Relaxed structures from a DFT study of one Ga atom on free-standing monolayer 1H-MoS2 with Nb in place of one Mo

They can include metastable forms and reference structures, such as a clean host or a free molecule. Learned potentials proposed many of the starting structures, and made any amorphous part.

A slab (GaMo26NbS54), relaxed in r2SCAN+rVV10:
82
Lattice="14.2758 8.2421 0 -14.2758 8.2421 0 0 0 17" pbc="T T F"
S -3.176 1.833 6.027
S 3.174 1.833 6.027
S -0.001 1.865 6.025
S -7.934 4.58 6.011
S -4.761 4.579 6.013
S -1.593 4.582 6.018
S 1.591 4.582 6.018
S 4.759 4.579 6.013
S 7.932 4.58 6.011
S -12.662 7.31 6.025
S -9.512 7.329 6.018
S -6.344 7.325 6.008
S -3.174 7.328 6.007
S -0.001 7.323 6.011
S 3.172 7.328 6.007
S 6.342 7.325 6.007
S 9.51 7.329 6.018
S 12.66 7.309 6.025
S -7.931 10.075 6.013
S -4.761 10.072 6.008
S -1.587 10.072 6.012
S 1.584 10.072 6.012
S 4.759 10.072 6.007
S 7.929 10.075 6.013
S -3.174 12.814 6.018
S -0.001 12.818 6.027
S 3.172 12.814 6.018
Nb -0.001 0 7.599
Mo -4.768 2.752 7.575
Mo -1.61 2.765 7.585
Mo 1.608 2.766 7.585
Mo 4.765 2.752 7.575
Mo -9.515 5.493 7.573
Mo -6.347 5.496 7.567
Mo -3.178 5.504 7.569
Mo -0.001 5.497 7.573
Mo 3.176 5.504 7.569
Mo 6.345 5.496 7.567
Mo 9.513 5.493 7.573
Mo -7.921 8.242 7.569
Mo -4.76 8.242 7.565
Mo -1.588 8.241 7.566
Mo 1.586 8.24 7.566
Mo 4.758 8.242 7.564
Mo 7.919 8.242 7.569
Mo -11.077 8.252 7.585
Mo 11.075 8.253 7.585
Mo -6.344 10.989 7.567
Mo -3.179 10.98 7.569
Mo -0.001 10.98 7.575
Mo 3.177 10.98 7.569
Mo 6.342 10.989 7.567
Mo -1.592 13.708 7.585
Mo 1.59 13.708 7.585
S -3.195 1.843 9.14
S 3.192 1.843 9.14
S -7.929 4.577 9.125
S -4.766 4.587 9.126
S -1.599 4.602 9.132
S 1.596 4.602 9.132
S 4.763 4.586 9.126
S 7.927 4.577 9.125
S -9.493 7.324 9.132
S -6.339 7.325 9.124
S -3.176 7.332 9.124
S -0.001 7.329 9.125
S 3.174 7.332 9.124
S 6.337 7.325 9.124
S 9.49 7.324 9.132
S -7.922 10.075 9.127
S -4.764 10.068 9.124
S -1.591 10.064 9.126
S 1.589 10.064 9.126
S 4.762 10.068 9.124
S 7.92 10.075 9.126
S -3.188 12.8 9.132
S -0.001 12.796 9.14
S 3.186 12.799 9.132
S -0.001 1.906 9.171
S -12.626 7.289 9.171
S 12.624 7.289 9.171
Ga -0.001 0 10.993

A slab (GaMo26NbS54), relaxed in r2SCAN+rVV10:
82
Lattice="14.2758 8.2421 0 -14.2758 8.2421 0 0 0 17" pbc="T T F"
S 0.009 1.872 5.934
S -7.924 4.574 5.949
S 1.595 4.592 5.948
S -12.647 7.309 5.935
S -9.499 7.323 5.948
S -6.335 7.318 5.949
S 0.002 7.331 5.949
S 3.172 7.334 5.948
S -4.752 4.571 5.953
S -1.583 4.585 5.951
S 4.762 4.582 5.952
S -3.168 7.324 5.95
S 6.341 7.328 5.954
S 9.506 7.323 5.971
S -11.095 10.075 5.955
S -7.924 10.071 5.952
S -4.755 10.066 5.955
S -1.588 10.072 5.957
S 1.585 10.08 5.953
S 4.761 10.075 5.95
S 7.931 10.068 5.956
S 11.108 10.067 5.966
S -6.344 12.819 5.96
S -3.177 12.809 5.971
S 0 12.825 5.967
S 3.182 12.817 5.952
S -1.614 15.549 5.956
Mo -1.586 2.763 7.514
Mo 1.602 2.768 7.509
Mo -9.505 5.491 7.507
Mo -6.338 5.489 7.507
Mo -3.168 5.496 7.508
Mo 0.005 5.502 7.507
Mo 3.176 5.506 7.506
Mo 6.343 5.496 7.513
Mo -11.074 8.241 7.509
Mo -7.917 8.235 7.507
Mo -4.755 8.233 7.51
Mo -1.583 8.239 7.51
Mo 1.587 8.247 7.507
Mo 4.755 8.246 7.509
Mo 7.912 8.245 7.518
Mo 11.087 8.244 7.525
Nb -14.251 8.253 7.514
Mo -9.51 10.991 7.508
Mo -6.341 10.983 7.513
Mo -3.176 10.968 7.518
Mo -0.001 10.988 7.515
Mo 3.179 10.988 7.508
Mo 6.346 10.989 7.51
Mo 9.517 10.985 7.514
Mo -4.77 13.728 7.523
Mo -1.589 13.717 7.526
Mo 1.603 13.724 7.515
S -3.168 1.841 9.073
S 0.015 1.882 9.089
S -7.924 4.578 9.065
S -4.754 4.577 9.065
S -1.582 4.591 9.066
S 1.595 4.595 9.065
S 4.756 4.58 9.064
S -12.635 7.31 9.089
S -9.496 7.322 9.065
S -6.338 7.316 9.065
S -3.168 7.321 9.067
S 0.005 7.328 9.065
S 3.17 7.333 9.065
S 6.327 7.327 9.07
S 9.496 7.325 9.079
S -11.093 10.077 9.061
S -7.928 10.067 9.064
S -4.764 10.054 9.071
S -1.581 10.059 9.071
S 1.59 10.074 9.065
S 4.759 10.075 9.067
S 7.924 10.08 9.07
S -6.358 12.811 9.075
S -3.181 12.8 9.079
S 0.014 12.815 9.074
S 3.189 12.814 9.067
S -1.604 15.556 9.099
Ga -3.122 14.678 11.066

A slab (GaMo26NbS54), relaxed in r2SCAN+rVV10:
82
Lattice="14.2758 8.2421 0 -14.2758 8.2421 0 0 0 17" pbc="T T F"
S -0.001 1.862 5.961
S -7.931 4.578 5.967
S -4.758 4.578 5.966
S -1.59 4.582 5.97
S 1.587 4.582 5.97
S 4.755 4.578 5.966
S 7.928 4.578 5.967
S -12.654 7.306 5.974
S -9.505 7.327 5.969
S -6.339 7.324 5.963
S -3.171 7.327 5.965
S -0.002 7.325 5.969
S 3.167 7.327 5.965
S 6.336 7.324 5.963
S 9.502 7.327 5.969
S 12.651 7.306 5.974
S -11.101 10.073 5.976
S -7.929 10.073 5.967
S -4.759 10.071 5.967
S -1.584 10.071 5.974
S 1.581 10.071 5.974
S 4.755 10.071 5.967
S 7.926 10.073 5.967
S 11.098 10.073 5.976
S -3.179 12.813 5.976
S -0.002 12.817 5.995
S 3.175 12.813 5.976
Nb -0.002 0.005 7.543
Mo 4.763 2.749 7.526
Mo -1.599 2.76 7.533
Mo 1.596 2.76 7.533
Mo -9.51 5.493 7.528
Mo -6.343 5.494 7.522
Mo -3.175 5.499 7.524
Mo -0.002 5.496 7.527
Mo 3.171 5.499 7.524
Mo 6.339 5.494 7.522
Mo 9.507 5.493 7.528
Mo -11.07 8.248 7.533
Mo -7.918 8.239 7.524
Mo -4.757 8.24 7.522
Mo -1.588 8.238 7.527
Mo 1.585 8.238 7.527
Mo 4.754 8.24 7.522
Mo 7.915 8.239 7.524
Mo 11.067 8.248 7.533
Mo -6.345 10.988 7.523
Mo -3.178 10.981 7.53
Mo -0.002 10.974 7.537
Mo 3.175 10.981 7.53
Mo 6.342 10.988 7.523
Mo 9.51 10.991 7.526
Mo -1.607 13.714 7.542
Mo 1.603 13.714 7.542
S -3.188 1.842 9.084
S 3.185 1.842 9.084
S -0.002 1.878 9.116
S -7.925 4.576 9.08
S -4.761 4.581 9.08
S -1.593 4.59 9.085
S 1.59 4.59 9.085
S 4.758 4.581 9.08
S 7.921 4.576 9.08
S -12.634 7.304 9.117
S -9.489 7.326 9.086
S -6.337 7.322 9.08
S -3.175 7.325 9.082
S -0.002 7.323 9.084
S 3.172 7.325 9.082
S 6.333 7.322 9.08
S 9.486 7.326 9.086
S 12.631 7.304 9.117
S -7.926 10.073 9.08
S -4.765 10.067 9.082
S -1.593 10.06 9.088
S 1.59 10.06 9.088
S 4.761 10.067 9.082
S 7.922 10.073 9.08
S -3.195 12.804 9.093
S -0.002 12.809 9.097
S 3.192 12.804 9.093
Ga -0.003 14.807 11.039

A slab (GaMo26NbS54), relaxed in r2SCAN+rVV10:
82
Lattice="14.2758 8.2421 0 -14.2758 8.2421 0 0 0 17" pbc="T T F"
S 0.35 1.741 6.801
S 4.792 4.53 6.938
S 1.678 4.585 6.939
S -1.603 4.712 6.932
S 6.248 7.236 6.926
S -12.547 7.27 6.919
S -9.419 7.283 6.936
S -6.272 7.28 6.946
S 0.018 7.349 6.94
S 3.148 7.314 6.938
S -3.131 7.53 6.87
S 7.642 9.918 6.853
S 10.77 9.95 6.894
S -10.915 10.022 6.924
S -7.834 10.029 6.934
S 4.661 10.036 6.932
S -4.72 10.119 6.936
S 1.562 10.087 6.937
S -1.552 10.156 6.934
S -6.336 12.799 6.936
S 3.204 12.8 6.941
S 6.374 12.789 6.947
S -3.147 12.862 6.942
S 0.014 12.874 6.941
S -4.651 4.487 7.006
S 9.418 7.275 6.951
S 12.666 7.411 6.951
Mo 1.862 2.737 8.5
Ga -0.651 2.806 8.5
Mo -2.953 3.385 8.5
Mo 6.337 5.441 8.5
Mo -6.303 5.45 8.5
Mo 0.095 5.524 8.5
Mo 3.22 5.486 8.5
Mo -3.098 5.859 8.5
Nb -14.116 8.208 8.5
Mo -10.969 8.206 8.5
Mo -7.842 8.201 8.5
Mo 4.704 8.206 8.5
Mo 7.769 8.153 8.5
Mo 10.974 8.216 8.5
Mo -4.716 8.297 8.5
Mo -1.557 8.343 8.5
Mo 1.578 8.258 8.5
Mo 9.076 10.707 8.5
Mo -9.396 10.941 8.5
Mo 6.224 10.933 8.5
Mo -6.298 10.986 8.5
Mo -3.142 11.038 8.5
Mo 0.012 11.045 8.5
Mo 3.137 10.975 8.5
Mo -4.772 13.716 8.5
Mo 1.636 13.718 8.5
Mo 4.805 13.705 8.5
Mo -1.571 13.786 8.5
S -4.651 4.487 9.995
S 12.666 7.411 10.049
S 4.792 4.53 10.063
S 1.678 4.585 10.061
S -1.603 4.712 10.069
S 6.247 7.236 10.075
S -12.547 7.269 10.081
S -9.419 7.283 10.064
S -6.272 7.28 10.054
S 0.018 7.349 10.06
S 3.148 7.314 10.063
S 9.418 7.276 10.05
S -3.131 7.531 10.131
S 7.642 9.918 10.148
S 10.77 9.95 10.107
S -10.915 10.022 10.077
S -7.834 10.029 10.067
S 4.661 10.036 10.068
S -4.721 10.119 10.064
S 1.562 10.087 10.064
S -1.552 10.156 10.067
S -6.336 12.799 10.065
S 3.204 12.8 10.059
S 6.374 12.789 10.053
S -3.147 12.862 10.059
S 0.014 12.874 10.059
S 0.35 1.741 10.199

A slab (GaMo26NbS54), relaxed in r2SCAN+rVV10:
82
Lattice="14.2758 8.2421 0 -14.2758 8.2421 0 0 0 17" pbc="T T F"
S 0.008 1.855 6.016
S -4.742 4.56 6.011
S -1.573 4.563 6.033
S 1.607 4.572 6.009
S 4.772 4.562 6
S -9.498 7.306 5.998
S -6.331 7.302 5.999
S -3.161 7.303 6.005
S 0.019 7.306 6.005
S 3.193 7.312 5.998
S 6.364 7.307 5.997
S 9.527 7.3 6.003
S -4.751 10.047 5.994
S -1.573 10.047 5.998
S -11.095 10.06 6.011
S -7.922 10.052 5.996
S 1.605 10.054 5.995
S 4.782 10.054 5.994
S 7.955 10.058 6.007
S 11.126 10.055 6.038
S -6.334 12.796 5.995
S -3.166 12.787 5.997
S 0.013 12.797 6.001
S 3.195 12.794 5.994
S 6.364 12.801 5.999
S -1.608 15.523 5.988
S 1.63 15.528 5.984
Mo -1.577 2.745 7.595
Mo 1.617 2.758 7.575
Mo -6.334 5.477 7.563
Mo -3.173 5.485 7.573
Mo 0.032 5.487 7.572
Mo 3.196 5.488 7.563
Mo 6.36 5.475 7.554
Mo -11.074 8.221 7.56
Mo -7.915 8.22 7.554
Mo -4.75 8.222 7.557
Mo -1.572 8.221 7.559
Mo 1.608 8.229 7.556
Mo 4.78 8.225 7.554
Mo 7.944 8.219 7.559
Mo 11.103 8.201 7.571
Mo -9.501 10.973 7.557
Mo -6.335 10.965 7.551
Mo -3.166 10.958 7.553
Mo 0.016 10.964 7.553
Mo 3.196 10.966 7.551
Mo 6.361 10.97 7.557
Mo 9.524 10.981 7.574
Mo -4.751 13.705 7.556
Mo -1.584 13.691 7.56
Mo 1.612 13.697 7.555
Mo 4.777 13.714 7.554
Nb 0.009 16.444 7.568
S -4.761 4.57 9.131
S -1.572 4.608 9.136
S 1.625 4.585 9.132
S 4.781 4.563 9.114
S -9.494 7.302 9.113
S -6.335 7.31 9.115
S -3.166 7.323 9.119
S 0.025 7.326 9.118
S 3.197 7.32 9.114
S 6.359 7.304 9.112
S 9.514 7.287 9.119
S 11.089 10.031 9.133
S -11.074 10.054 9.116
S -7.916 10.052 9.11
S -4.753 10.052 9.111
S -1.573 10.053 9.11
S 1.606 10.059 9.109
S 4.777 10.054 9.111
S 7.935 10.052 9.118
S -6.336 12.793 9.11
S -3.169 12.78 9.114
S 0.017 12.79 9.108
S 3.196 12.79 9.111
S 6.355 12.801 9.115
S -1.609 15.503 9.147
S 1.641 15.515 9.136
S 0.044 1.829 9.157
Ga -1.544 2.73 11.016

A slab (GaMo26NbS54), relaxed in r2SCAN+rVV10:
82
Lattice="14.2758 8.2421 0 -14.2758 8.2421 0 0 0 17" pbc="T T F"
Ga -1.544 2.727 5.984
S 0.045 1.825 7.842
S -4.76 4.566 7.869
S -1.571 4.604 7.864
S 1.625 4.581 7.868
S 4.782 4.559 7.886
S -9.492 7.298 7.887
S -6.334 7.306 7.885
S -3.165 7.319 7.881
S 0.025 7.321 7.883
S 3.198 7.316 7.886
S 6.36 7.3 7.888
S 9.515 7.282 7.881
S -11.073 10.049 7.884
S -7.915 10.048 7.89
S -4.751 10.048 7.889
S -1.572 10.049 7.89
S 4.778 10.05 7.889
S 7.936 10.047 7.882
S 11.09 10.027 7.867
S 1.607 10.054 7.891
S -6.335 12.788 7.89
S -3.168 12.776 7.887
S 0.018 12.786 7.892
S 3.197 12.785 7.889
S 6.356 12.797 7.886
S -1.607 15.499 7.853
S 1.641 15.511 7.864
Mo -1.576 2.741 9.405
Mo 1.618 2.754 9.425
Mo -6.333 5.473 9.438
Mo -3.172 5.481 9.427
Mo 0.033 5.483 9.429
Mo 3.197 5.484 9.438
Mo 6.361 5.47 9.447
Mo -11.073 8.217 9.44
Mo -7.914 8.215 9.446
Mo -4.749 8.218 9.444
Mo -1.571 8.217 9.441
Mo 1.609 8.225 9.444
Mo 4.78 8.221 9.447
Mo 7.945 8.215 9.441
Mo 11.104 8.197 9.43
Mo -9.5 10.969 9.443
Mo -6.334 10.961 9.449
Mo -3.165 10.954 9.448
Mo 0.017 10.96 9.448
Mo 3.197 10.961 9.449
Mo 6.362 10.966 9.444
Mo 9.526 10.977 9.427
Mo -4.751 13.701 9.445
Mo -1.583 13.687 9.44
Mo 1.613 13.692 9.445
Mo 4.778 13.71 9.446
Nb 0.01 16.44 9.432
S 0.009 1.851 10.984
S -4.742 4.555 10.989
S -1.572 4.559 10.968
S 1.608 4.567 10.991
S 4.773 4.558 11
S -9.497 7.301 11.003
S -6.33 7.298 11.002
S -3.16 7.299 10.996
S 0.02 7.302 10.996
S 3.194 7.308 11.002
S 6.365 7.303 11.003
S 9.528 7.296 10.997
S -7.921 10.048 11.004
S -4.75 10.043 11.006
S -1.572 10.043 11.002
S 4.783 10.05 11.006
S -11.094 10.055 10.988
S 1.606 10.05 11.005
S 7.956 10.053 10.993
S 11.128 10.051 10.962
S -6.333 12.792 11.006
S -3.165 12.783 11.003
S 0.014 12.792 10.999
S 3.196 12.789 11.006
S 6.365 12.797 11.001
S -1.607 15.519 11.013
S 1.63 15.524 11.016
